Relaxed structures: Fm-3m Au(111) on P2/c ScNbO4(010)

10 cells of Au(111) on 3 of ScNbO4(010), with [1-21] along [001]; the film is strained by +1.5% and −1.1% in the plane and −0.3% along its normal. The learned potential PET-MAD placed the film on the substrate, for up to three pairs of terminations. DFT then relaxed up to 6 Å on each side of the interface, with the rest of the substrate held and the rest of the film rigid, and the same atoms of each slab alone.

The strained slab of Fm-3m Au(111) alone (Au50), relaxed in r2SCAN+rVV10:
50
Lattice="0.1017 5.0879 0 -14.453 0 0 0 0 23.04" pbc="T T F"
Au -13.773 0.059 6.808
Au -10.882 0.06 6.808
Au -7.991 0.061 6.808
Au -5.1 0.061 6.808
Au -2.21 0.06 6.807
Au -12.276 2.603 6.808
Au -9.385 2.604 6.808
Au -6.495 2.605 6.808
Au -3.604 2.604 6.807
Au -0.713 2.604 6.807
Au -13.72 1.746 9.189
Au -10.829 1.746 9.19
Au -7.938 1.747 9.19
Au -5.048 1.748 9.19
Au -2.157 1.747 9.189
Au -12.224 4.29 9.19
Au -9.333 4.291 9.19
Au -6.442 4.292 9.19
Au -3.552 4.291 9.189
Au -0.662 4.291 9.19
Au -12.271 0.889 11.527
Au -9.38 0.889 11.527
Au -6.49 0.889 11.527
Au -3.599 0.889 11.527
Au -0.708 0.889 11.527
Au -13.665 3.433 11.527
Au -10.775 3.433 11.527
Au -7.884 3.433 11.527
Au -4.994 3.433 11.527
Au -2.103 3.433 11.527
Au -13.727 0.033 13.889
Au -10.837 0.033 13.889
Au -7.946 0.033 13.889
Au -5.055 0.033 13.889
Au -2.165 0.033 13.889
Au -12.231 2.577 13.889
Au -9.34 2.577 13.889
Au -6.45 2.577 13.889
Au -3.559 2.577 13.889
Au -0.669 2.577 13.889
Au -13.688 1.726 16.307
Au -10.797 1.726 16.307
Au -7.906 1.726 16.307
Au -5.016 1.726 16.307
Au -2.125 1.726 16.307
Au -12.191 4.27 16.307
Au -9.301 4.27 16.307
Au -6.41 4.27 16.307
Au -3.52 4.27 16.307
Au -0.629 4.27 16.307
